Relaxed structures from a DFT study of the bcc W(110) / L10 TiAl(101) junction

They can include metastable forms and reference structures, such as a clean host or a free molecule. Learned potentials proposed many of the starting structures, and made any amorphous part.

The stack (30 Al, 30 Ti and 60 W atoms), relaxed in r2SCAN under constraints:
120
Lattice="5.5565 0 0 0 15.1735 0 0 0 34" pbc="T T F"
W 0.926 1.264 6.5
W 3.704 1.264 6.5
W 0 3.793 6.5
W 2.778 3.793 6.5
W 1.852 6.322 6.5
W 4.63 6.322 6.5
W 0.926 8.851 6.5
W 3.704 8.851 6.5
W 0 11.38 6.5
W 2.778 11.38 6.5
W 1.852 13.909 6.5
W 4.63 13.909 6.5
W 0 0 8.75
W 2.778 0 8.75
W 1.852 2.529 8.75
W 4.63 2.529 8.75
W 0.926 5.058 8.75
W 3.704 5.058 8.75
W 0 7.587 8.75
W 2.778 7.587 8.75
W 1.852 10.116 8.75
W 4.63 10.116 8.75
W 0.926 12.645 8.75
W 3.704 12.645 8.75
W 0.928 1.262 11.01
W 3.706 1.262 11.01
W 2.777 3.791 11.002
W 5.555 3.791 11.002
W 1.854 6.32 10.998
W 4.633 6.32 10.998
W 0.925 8.851 10.996
W 3.703 8.851 10.996
W 0.002 11.383 10.997
W 2.78 11.383 10.997
W 1.851 13.914 11.009
W 4.63 13.914 11.009
W 1.853 2.53 13.247
W 4.631 2.53 13.247
W 0.931 5.062 13.233
W 3.71 5.062 13.233
W 0.001 7.586 13.239
W 2.779 7.586 13.239
W 1.848 10.107 13.222
W 4.627 10.107 13.222
W 0.925 12.646 13.239
W 3.703 12.646 13.239
W 2.777 0 13.272
W 5.555 0 13.272
W 2.759 11.356 15.44
W 5.537 11.356 15.44
W 0.93 1.287 15.533
W 3.709 1.287 15.533
W 0.02 3.81 15.465
W 2.798 3.81 15.465
W 1.862 6.326 15.485
W 4.641 6.326 15.485
W 0.916 8.85 15.488
W 3.694 8.85 15.488
W 1.844 13.877 15.539
W 4.623 13.877 15.539
Ti 1.133 5.017 17.73
Ti 3.911 5.017 17.73
Al 0.027 7.588 17.703
Al 2.806 7.588 17.703
Ti 1.638 10.214 17.715
Ti 4.416 10.214 17.715
Al 2.591 2.462 17.771
Al 5.369 2.462 17.771
Al 0.229 12.704 17.758
Al 3.008 12.704 17.758
Ti 1.468 0 17.905
Ti 4.246 0 17.905
Ti 1.329 1.624 20.145
Ti 4.107 1.624 20.145
Al 2.72 4.135 20.098
Al 5.498 4.135 20.098
Ti 1.458 6.673 20.079
Ti 4.236 6.673 20.079
Al 0.117 9.209 20.065
Al 2.895 9.209 20.065
Ti 1.478 11.761 20.113
Ti 4.257 11.761 20.113
Al 0.035 14.267 20.158
Al 2.814 14.267 20.158
Al 2.775 0.692 22.438
Al 5.553 0.692 22.438
Ti 1.392 3.227 22.425
Ti 4.17 3.227 22.425
Al 0.039 5.753 22.402
Al 2.817 5.753 22.402
Ti 1.456 8.273 22.402
Ti 4.234 8.273 22.402
Al 0.053 10.799 22.406
Al 2.831 10.799 22.406
Ti 1.41 13.332 22.435
Ti 4.188 13.332 22.435
Al 0.028 2.298 24.727
Al 2.806 2.298 24.727
Ti 1.417 4.827 24.727
Ti 4.195 4.827 24.727
Al 0.028 7.356 24.727
Al 2.806 7.356 24.727
Ti 1.417 9.885 24.727
Ti 4.195 9.885 24.727
Al 0.028 12.414 24.727
Al 2.806 12.414 24.727
Ti 1.417 14.943 24.727
Ti 4.195 14.943 24.727
Ti 1.417 1.379 27.039
Ti 4.195 1.379 27.039
Al 0.028 3.908 27.039
Al 2.806 3.908 27.039
Ti 1.417 6.437 27.039
Ti 4.195 6.437 27.039
Al 0.028 8.966 27.039
Al 2.806 8.966 27.039
Ti 1.417 11.495 27.039
Ti 4.195 11.495 27.039
Al 0.028 14.024 27.039
Al 2.806 14.024 27.039

The stack (30 Al, 30 Ti and 60 W atoms), relaxed in r2SCAN under constraints:
120
Lattice="5.5565 0 0 0 15.1735 0 0 0 34" pbc="T T F"
W 0.926 1.264 6.5
W 3.704 1.264 6.5
W 0 3.793 6.5
W 2.778 3.793 6.5
W 1.852 6.322 6.5
W 4.63 6.322 6.5
W 0.926 8.851 6.5
W 3.704 8.851 6.5
W 0 11.38 6.5
W 2.778 11.38 6.5
W 1.852 13.909 6.5
W 4.63 13.909 6.5
W 0 0 8.75
W 2.778 0 8.75
W 1.852 2.529 8.75
W 4.63 2.529 8.75
W 0.926 5.058 8.75
W 3.704 5.058 8.75
W 0 7.587 8.75
W 2.778 7.587 8.75
W 1.852 10.116 8.75
W 4.63 10.116 8.75
W 0.926 12.645 8.75
W 3.704 12.645 8.75
W 0.919 1.268 11.001
W 3.698 1.268 11.001
W 0 3.795 11.002
W 2.779 3.795 11.002
W 1.852 6.323 11.005
W 4.63 6.323 11.005
W 0.934 8.847 11.007
W 3.712 8.847 11.007
W 0.002 11.378 10.998
W 2.781 11.378 10.998
W 1.852 13.91 10.997
W 4.63 13.91 10.997
W 2.766 0.003 13.238
W 5.544 0.003 13.238
W 1.838 2.528 13.243
W 4.616 2.528 13.243
W 0.923 5.059 13.243
W 3.701 5.059 13.243
W 1.864 10.113 13.241
W 4.642 10.113 13.241
W 0.927 12.645 13.224
W 3.705 12.645 13.224
W 0.016 7.579 13.262
W 2.795 7.579 13.262
W 0.858 1.243 15.507
W 3.636 1.243 15.507
W 2.739 3.777 15.471
W 5.517 3.777 15.471
W 1.866 6.323 15.519
W 4.644 6.323 15.519
W 1.01 8.889 15.504
W 3.788 8.89 15.504
W 0.033 11.403 15.468
W 2.812 11.403 15.468
W 1.828 13.898 15.464
W 4.606 13.898 15.464
Al 2.559 0.029 17.712
Al 5.337 0.029 17.712
Al 2.263 10.064 17.723
Al 5.041 10.064 17.723
Ti 0.961 12.653 17.725
Ti 3.739 12.653 17.725
Ti 1.342 2.604 17.764
Ti 4.12 2.604 17.764
Al 2.47 5.07 17.844
Al 5.248 5.07 17.844
Ti 0.797 7.571 17.829
Ti 3.576 7.571 17.829
Al 2.54 1.62 20.095
Al 5.318 1.62 20.095
Ti 1.037 4.158 20.141
Ti 3.815 4.158 20.141
Al 2.363 6.671 20.149
Al 5.141 6.671 20.149
Ti 1.01 9.204 20.119
Ti 3.788 9.204 20.119
Al 2.429 11.722 20.078
Al 5.207 11.722 20.078
Ti 1.14 14.273 20.084
Ti 3.918 14.273 20.084
Ti 1.09 0.686 22.411
Ti 3.868 0.686 22.411
Al 2.443 3.209 22.427
Al 5.222 3.209 22.427
Ti 1.024 5.746 22.442
Ti 3.803 5.746 22.442
Al 2.428 8.281 22.425
Al 5.206 8.281 22.425
Ti 1.064 10.808 22.413
Ti 3.842 10.808 22.413
Al 2.475 13.334 22.401
Al 5.253 13.334 22.401
Ti 1.06 2.297 24.728
Ti 3.838 2.297 24.728
Al 2.449 4.826 24.728
Al 5.227 4.826 24.728
Ti 1.06 7.355 24.728
Ti 3.838 7.355 24.728
Al 2.449 9.884 24.728
Al 5.227 9.884 24.728
Ti 1.06 12.413 24.728
Ti 3.838 12.413 24.728
Al 2.449 14.942 24.728
Al 5.227 14.942 24.728
Al 2.449 1.378 27.039
Al 5.227 1.378 27.039
Ti 1.06 3.907 27.039
Ti 3.838 3.907 27.039
Al 2.449 6.436 27.039
Al 5.227 6.436 27.039
Ti 1.06 8.965 27.039
Ti 3.838 8.965 27.039
Al 2.449 11.494 27.039
Al 5.227 11.494 27.039
Ti 1.06 14.023 27.039
Ti 3.838 14.023 27.039

The stack (30 Al, 30 Ti and 60 W atoms), relaxed in r2SCAN under constraints:
120
Lattice="5.5565 0 0 0 15.1735 0 0 0 34" pbc="T T F"
W 0.926 1.264 6.5
W 3.704 1.264 6.5
W 0 3.793 6.5
W 2.778 3.793 6.5
W 1.852 6.322 6.5
W 4.63 6.322 6.5
W 0.926 8.851 6.5
W 3.704 8.851 6.5
W 0 11.38 6.5
W 2.778 11.38 6.5
W 1.852 13.909 6.5
W 4.63 13.909 6.5
W 0 0 8.75
W 2.778 0 8.75
W 1.852 2.529 8.75
W 4.63 2.529 8.75
W 0.926 5.058 8.75
W 3.704 5.058 8.75
W 0 7.587 8.75
W 2.778 7.587 8.75
W 1.852 10.116 8.75
W 4.63 10.116 8.75
W 0.926 12.645 8.75
W 3.704 12.645 8.75
W 0.925 1.267 11.01
W 3.703 1.267 11.01
W 0.001 3.789 11.008
W 2.779 3.789 11.008
W 1.85 6.32 10.998
W 4.628 6.32 10.998
W 0.928 8.852 10.996
W 3.707 8.852 10.996
W 2.777 11.382 10.999
W 5.555 11.382 10.999
W 1.854 13.912 11.002
W 4.633 13.911 11.002
W 0.002 -0.001 13.247
W 2.78 -0.001 13.247
W 0.928 5.056 13.237
W 3.706 5.056 13.237
W 0.005 7.596 13.222
W 2.783 7.596 13.222
W 1.854 10.117 13.239
W 4.632 10.117 13.239
W 0.922 12.642 13.234
W 3.701 12.642 13.235
W 1.853 2.529 13.271
W 4.632 2.529 13.271
W 1.871 6.345 15.436
W 4.649 6.345 15.436
W 0.929 1.244 15.53
W 3.707 1.244 15.53
W 0.003 3.825 15.543
W 2.781 3.825 15.543
W 0.944 8.855 15.49
W 3.723 8.855 15.49
W 2.773 11.378 15.483
W 5.551 11.378 15.483
W 1.839 13.898 15.469
W 4.617 13.898 15.469
Ti 0.231 7.486 17.698
Ti 3.009 7.486 17.698
Al 1.828 10.117 17.717
Al 4.606 10.117 17.717
Ti 0.723 12.691 17.72
Ti 3.501 12.691 17.72
Al 2.048 0.071 17.786
Al 4.826 0.071 17.786
Al 1.65 5.003 17.777
Al 4.429 5.003 17.777
Ti 0.402 2.537 17.893
Ti 3.18 2.537 17.893
Ti 0.545 0.926 20.146
Ti 3.323 0.926 20.146
Ti 0.393 5.982 20.108
Ti 3.171 5.982 20.108
Al 1.748 8.482 20.064
Al 4.526 8.482 20.064
Ti 0.388 11.053 20.084
Ti 3.166 11.053 20.084
Al 1.92 13.556 20.106
Al 4.698 13.556 20.106
Al 1.828 3.427 20.166
Al 4.606 3.427 20.166
Al 1.81 5.021 22.401
Al 4.588 5.021 22.401
Ti 0.419 7.546 22.427
Ti 3.197 7.546 22.427
Al 1.817 10.076 22.381
Al 4.595 10.076 22.381
Ti 0.474 12.592 22.436
Ti 3.252 12.592 22.436
Al 1.866 15.123 22.409
Al 4.645 15.123 22.409
Ti 0.434 2.477 22.468
Ti 3.212 2.477 22.468
Al 1.831 1.571 24.728
Al 4.609 1.571 24.728
Ti 0.442 4.1 24.728
Ti 3.22 4.1 24.728
Al 1.831 6.628 24.728
Al 4.609 6.628 24.728
Ti 0.442 9.157 24.728
Ti 3.22 9.157 24.728
Al 1.831 11.686 24.728
Al 4.609 11.686 24.728
Ti 0.442 14.215 24.728
Ti 3.22 14.215 24.728
Ti 0.442 0.652 27.04
Ti 3.22 0.652 27.04
Al 1.831 3.181 27.04
Al 4.609 3.181 27.04
Ti 0.442 5.71 27.04
Ti 3.22 5.71 27.04
Al 1.831 8.239 27.04
Al 4.609 8.239 27.04
Ti 0.442 10.767 27.04
Ti 3.22 10.767 27.04
Al 1.831 13.296 27.04
Al 4.609 13.296 27.04

The stack (30 Al, 30 Ti and 60 W atoms, net moment 6.7 μB), relaxed in r2SCAN under constraints:
120
Lattice="5.5565 0 0 0 15.1735 0 0 0 34" pbc="T T F"
W 0.926 1.264 6.5
W 3.704 1.264 6.5
W 0 3.793 6.5
W 2.778 3.793 6.5
W 1.852 6.322 6.5
W 4.63 6.322 6.5
W 0.926 8.851 6.5
W 3.704 8.851 6.5
W 0 11.38 6.5
W 2.778 11.38 6.5
W 1.852 13.909 6.5
W 4.63 13.909 6.5
W 0 0 8.75
W 2.778 0 8.75
W 1.852 2.529 8.75
W 4.63 2.529 8.75
W 0.926 5.058 8.75
W 3.704 5.058 8.75
W 0 7.587 8.75
W 2.778 7.587 8.75
W 1.852 10.116 8.75
W 4.63 10.116 8.75
W 0.926 12.645 8.75
W 3.704 12.645 8.75
W 0.928 1.263 11.01
W 3.706 1.264 11.01
W 2.777 3.793 11.001
W 5.555 3.793 11.001
W 1.855 6.323 10.998
W 4.633 6.323 10.998
W 0.925 8.853 10.997
W 3.703 8.853 10.997
W 0.002 11.385 10.998
W 2.781 11.385 10.998
W 1.852 13.916 11.009
W 4.63 13.916 11.009
W 1.853 2.534 13.246
W 4.631 2.534 13.246
W 0.931 5.066 13.233
W 3.709 5.066 13.232
W 0.001 7.59 13.24
W 2.779 7.59 13.24
W 1.849 10.111 13.224
W 4.627 10.111 13.224
W 0.926 12.65 13.239
W 3.705 12.65 13.239
W 2.777 0.004 13.272
W 5.555 0.005 13.271
W 2.76 11.362 15.442
W 5.538 11.362 15.443
W 0.928 1.293 15.532
W 3.706 1.294 15.532
W 0.019 3.817 15.465
W 2.798 3.818 15.464
W 1.863 6.332 15.484
W 4.641 6.333 15.485
W 0.916 8.856 15.492
W 3.695 8.856 15.492
W 1.846 13.885 15.537
W 4.625 13.885 15.537
Ti 1.132 5.031 17.726
Ti 3.912 5.036 17.734
Al 0.017 7.599 17.703
Al 2.792 7.601 17.702
Ti 1.636 10.227 17.722
Ti 4.414 10.226 17.723
Al 2.585 2.475 17.763
Al 5.362 2.475 17.764
Al 0.229 12.722 17.752
Al 3.008 12.721 17.752
Ti 1.466 0.013 17.903
Ti 4.244 0.012 17.902
Ti 1.327 1.617 20.141
Ti 4.104 1.62 20.142
Al 2.717 4.134 20.091
Al 5.5 4.135 20.089
Ti 1.457 6.665 20.078
Ti 4.234 6.669 20.082
Al 0.112 9.204 20.061
Al 2.893 9.204 20.061
Ti 1.471 11.755 20.109
Ti 4.249 11.756 20.111
Al 0.031 14.264 20.15
Al 2.811 14.264 20.15
Al 2.774 0.668 22.44
Al 5.555 0.668 22.44
Ti 1.395 3.205 22.412
Ti 4.173 3.208 22.413
Al 0.035 5.725 22.404
Al 2.817 5.724 22.404
Ti 1.451 8.254 22.395
Ti 4.229 8.257 22.399
Al 0.05 10.782 22.408
Al 2.826 10.782 22.408
Ti 1.409 13.306 22.421
Ti 4.187 13.305 22.422
Al 0.028 2.298 24.727
Al 2.806 2.298 24.727
Ti 1.417 4.827 24.727
Ti 4.195 4.827 24.727
Al 0.028 7.356 24.727
Al 2.806 7.356 24.727
Ti 1.417 9.885 24.727
Ti 4.195 9.885 24.727
Al 0.028 12.414 24.727
Al 2.806 12.414 24.727
Ti 1.417 14.943 24.727
Ti 4.195 14.943 24.727
Ti 1.417 1.379 27.039
Ti 4.195 1.379 27.039
Al 0.028 3.908 27.039
Al 2.806 3.908 27.039
Ti 1.417 6.437 27.039
Ti 4.195 6.437 27.039
Al 0.028 8.966 27.039
Al 2.806 8.966 27.039
Ti 1.417 11.495 27.039
Ti 4.195 11.495 27.039
Al 0.028 14.024 27.039
Al 2.806 14.024 27.039

The stack (30 Al, 30 Ti and 60 W atoms, net moment 6.5 μB), relaxed in r2SCAN under constraints:
120
Lattice="5.5565 0 0 0 15.1735 0 0 0 34" pbc="T T F"
W 0.926 1.264 6.5
W 3.704 1.264 6.5
W 0 3.793 6.5
W 2.778 3.793 6.5
W 1.852 6.322 6.5
W 4.63 6.322 6.5
W 0.926 8.851 6.5
W 3.704 8.851 6.5
W 0 11.38 6.5
W 2.778 11.38 6.5
W 1.852 13.909 6.5
W 4.63 13.909 6.5
W 0 0 8.75
W 2.778 0 8.75
W 1.852 2.529 8.75
W 4.63 2.529 8.75
W 0.926 5.058 8.75
W 3.704 5.058 8.75
W 0 7.587 8.75
W 2.778 7.587 8.75
W 1.852 10.116 8.75
W 4.63 10.116 8.75
W 0.926 12.645 8.75
W 3.704 12.645 8.75
W 0.924 1.264 10.997
W 3.702 1.264 10.997
W 0.002 3.796 10.999
W 2.78 3.796 10.999
W 1.852 6.327 11.01
W 4.63 6.327 11.01
W 0.928 8.848 11.011
W 3.707 8.848 11.011
W 2.777 11.377 11.002
W 5.555 11.378 11.002
W 1.854 13.907 10.999
W 4.632 13.907 10.999
W 2.777 0 13.241
W 5.555 0 13.241
W 1.847 2.521 13.225
W 4.625 2.521 13.225
W 0.926 5.06 13.241
W 3.704 5.06 13.241
W 1.851 10.117 13.249
W 4.63 10.117 13.249
W 0.93 12.65 13.234
W 3.708 12.649 13.234
W 2.777 7.588 13.274
W 5.556 7.588 13.274
W 2.759 3.77 15.445
W 5.537 3.77 15.444
W 0.913 1.263 15.492
W 3.691 1.263 15.493
W 1.846 6.292 15.54
W 4.624 6.292 15.54
W 0.927 8.874 15.535
W 3.705 8.874 15.535
W 0.017 11.397 15.468
W 2.795 11.397 15.468
W 1.857 13.912 15.487
W 4.635 13.911 15.486
Al 0.01 0.006 17.699
Al 2.79 0.005 17.7
Ti 1.632 2.63 17.723
Ti 4.41 2.631 17.722
Ti 1.124 12.611 17.736
Ti 3.902 12.61 17.734
Al 0.222 5.123 17.758
Al 3.001 5.123 17.758
Al 2.574 10.051 17.766
Al 5.352 10.05 17.766
Ti 1.453 7.588 17.904
Ti 4.232 7.587 17.905
Al 0.104 1.595 20.064
Al 2.88 1.594 20.064
Ti 1.459 4.137 20.119
Ti 4.237 4.141 20.117
Ti 1.316 9.183 20.147
Ti 4.093 9.185 20.147
Al 2.71 11.695 20.099
Al 5.488 11.694 20.099
Ti 1.445 14.231 20.078
Ti 4.225 14.237 20.08
Al 0.019 6.652 20.153
Al 2.797 6.652 20.153
Ti 1.44 0.635 22.394
Ti 4.217 0.64 22.397
Al 0.035 3.163 22.418
Al 2.815 3.163 22.418
Ti 1.395 5.693 22.427
Ti 4.173 5.695 22.429
Al 2.763 8.228 22.446
Al 5.541 8.228 22.446
Ti 1.384 10.761 22.421
Ti 4.162 10.762 22.424
Al 0.026 13.288 22.412
Al 2.803 13.288 22.411
Ti 1.402 2.279 24.735
Ti 4.18 2.279 24.735
Al 0.013 4.808 24.735
Al 2.791 4.808 24.735
Ti 1.402 7.337 24.735
Ti 4.18 7.337 24.735
Al 0.013 9.865 24.735
Al 2.791 9.865 24.735
Ti 1.402 12.394 24.735
Ti 4.18 12.394 24.735
Al 0.013 14.923 24.735
Al 2.791 14.923 24.735
Al 0.013 1.36 27.047
Al 2.791 1.36 27.047
Ti 1.402 3.889 27.047
Ti 4.18 3.889 27.047
Al 0.013 6.418 27.047
Al 2.791 6.418 27.047
Ti 1.402 8.947 27.047
Ti 4.18 8.947 27.047
Al 0.013 11.475 27.047
Al 2.791 11.475 27.047
Ti 1.402 14.004 27.047
Ti 4.18 14.004 27.047

One of the parted halves (60 W atoms), relaxed in r2SCAN with the first 24 atoms held:
60
Lattice="5.5565 0 0 0 15.1735 0 0 0 34" pbc="T T F"
W 0.926 1.264 6.5
W 3.704 1.264 6.5
W 0 3.793 6.5
W 2.778 3.793 6.5
W 1.852 6.322 6.5
W 4.63 6.322 6.5
W 0.926 8.851 6.5
W 3.704 8.851 6.5
W 0 11.38 6.5
W 2.778 11.38 6.5
W 1.852 13.909 6.5
W 4.63 13.909 6.5
W 0 0 8.75
W 2.778 0 8.75
W 1.852 2.529 8.75
W 4.63 2.529 8.75
W 0.926 5.058 8.75
W 3.704 5.058 8.75
W 0 7.587 8.75
W 2.778 7.587 8.75
W 1.852 10.116 8.75
W 4.63 10.116 8.75
W 0.926 12.645 8.75
W 3.704 12.645 8.75
W 0.926 1.264 11.002
W 3.704 1.264 11.002
W 0 3.793 11.001
W 2.778 3.793 11.001
W 1.852 6.322 11.001
W 4.63 6.322 11.001
W 0.926 8.851 11.001
W 3.704 8.851 11.001
W 0 11.38 11.001
W 2.778 11.38 11.001
W 1.852 13.909 11.002
W 4.63 13.909 11.002
W 0 -0.001 13.256
W 2.778 -0.001 13.256
W 1.852 2.528 13.256
W 4.63 2.528 13.255
W 0.926 5.057 13.255
W 3.704 5.057 13.255
W 0 7.586 13.255
W 2.778 7.586 13.255
W 1.852 10.115 13.255
W 4.63 10.115 13.255
W 0.926 12.644 13.255
W 3.704 12.644 13.256
W 0.926 1.263 15.429
W 3.705 1.264 15.429
W 0 3.793 15.429
W 2.778 3.793 15.429
W 1.853 6.322 15.429
W 4.631 6.322 15.43
W 0.925 8.85 15.429
W 3.703 8.849 15.429
W 2.777 11.378 15.429
W 5.555 11.378 15.429
W 1.852 13.907 15.429
W 4.631 13.908 15.429

One of the parted halves (30 Al and 30 Ti atoms), relaxed in r2SCAN with the first 24 atoms held:
60
Lattice="5.5565 0 0 0 15.1735 0 0 0 34" pbc="T T F"
Ti 1.402 2.279 24.735
Ti 4.18 2.279 24.735
Al 0.013 4.808 24.735
Al 2.791 4.808 24.735
Ti 1.402 7.337 24.735
Ti 4.18 7.337 24.735
Al 0.013 9.865 24.735
Al 2.791 9.865 24.735
Ti 1.402 12.394 24.735
Ti 4.18 12.394 24.735
Al 0.013 14.923 24.735
Al 2.791 14.923 24.735
Al 0.013 1.36 27.047
Al 2.791 1.36 27.047
Ti 1.402 3.889 27.047
Ti 4.18 3.889 27.047
Al 0.013 6.418 27.047
Al 2.791 6.418 27.047
Ti 1.402 8.947 27.047
Ti 4.18 8.947 27.047
Al 0.013 11.475 27.047
Al 2.791 11.475 27.047
Ti 1.402 14.004 27.047
Ti 4.18 14.004 27.047
Al 2.791 0.05 17.751
Al 0.013 0.051 17.752
Al 0.013 5.108 17.752
Al 2.791 5.108 17.751
Al 0.013 10.166 17.752
Al 2.792 10.166 17.751
Ti 1.402 2.558 17.876
Ti 4.18 2.558 17.877
Ti 1.403 7.616 17.877
Ti 4.181 7.616 17.877
Ti 1.403 12.674 17.877
Ti 4.181 12.674 17.877
Al 0.013 1.613 20.107
Al 2.791 1.613 20.107
Ti 1.403 4.146 20.127
Ti 4.181 4.147 20.127
Al 0.014 6.671 20.107
Al 2.792 6.67 20.107
Ti 1.402 9.204 20.127
Ti 4.181 9.205 20.127
Al 0.013 11.729 20.107
Al 2.791 11.728 20.107
Ti 1.402 14.262 20.127
Ti 4.18 14.263 20.127
Ti 1.402 0.683 22.424
Ti 4.18 0.683 22.424
Al 0.013 3.211 22.428
Al 2.792 3.211 22.428
Ti 1.402 5.741 22.424
Ti 4.181 5.74 22.424
Al 0.013 8.269 22.428
Al 2.791 8.269 22.428
Ti 1.402 10.799 22.424
Ti 4.18 10.798 22.425
Al 0.013 13.327 22.428
Al 2.791 13.327 22.428

One of the parted halves (30 Al and 30 Ti atoms, net moment 18.1 μB), relaxed in r2SCAN with the first 24 atoms held:
60
Lattice="5.5565 0 0 0 15.1735 0 0 0 34" pbc="T T F"
Ti 1.402 2.279 24.735
Ti 4.18 2.279 24.735
Al 0.013 4.808 24.735
Al 2.791 4.808 24.735
Ti 1.402 7.337 24.735
Ti 4.18 7.337 24.735
Al 0.013 9.865 24.735
Al 2.791 9.865 24.735
Ti 1.402 12.394 24.735
Ti 4.18 12.394 24.735
Al 0.013 14.923 24.735
Al 2.791 14.923 24.735
Al 0.013 1.36 27.047
Al 2.791 1.36 27.047
Ti 1.402 3.889 27.047
Ti 4.18 3.889 27.047
Al 0.013 6.418 27.047
Al 2.791 6.418 27.047
Ti 1.402 8.947 27.047
Ti 4.18 8.947 27.047
Al 0.013 11.475 27.047
Al 2.791 11.475 27.047
Ti 1.402 14.004 27.047
Ti 4.18 14.004 27.047
Al 0.013 0.14 17.74
Al 2.791 0.14 17.742
Al 0.013 5.198 17.739
Al 2.791 5.199 17.741
Al 0.014 10.256 17.742
Al 2.792 10.256 17.742
Ti 1.402 2.654 17.889
Ti 4.18 2.653 17.891
Ti 1.403 7.713 17.89
Ti 4.181 7.712 17.89
Ti 1.402 12.77 17.89
Ti 4.18 12.769 17.89
Al 0.012 1.633 20.101
Al 2.79 1.633 20.102
Ti 1.401 4.152 20.123
Ti 4.179 4.153 20.123
Al 0.013 6.691 20.101
Al 2.791 6.691 20.102
Ti 1.402 9.21 20.124
Ti 4.18 9.211 20.123
Al 0.013 11.749 20.102
Al 2.791 11.749 20.101
Ti 1.402 14.267 20.124
Ti 4.18 14.269 20.123
Ti 1.402 0.69 22.421
Ti 4.18 0.689 22.422
Al 0.013 3.216 22.429
Al 2.791 3.216 22.429
Ti 1.402 5.748 22.421
Ti 4.18 5.747 22.421
Al 0.013 8.273 22.429
Al 2.791 8.273 22.429
Ti 1.402 10.806 22.421
Ti 4.18 10.805 22.422
Al 0.013 13.332 22.429
Al 2.791 13.332 22.429
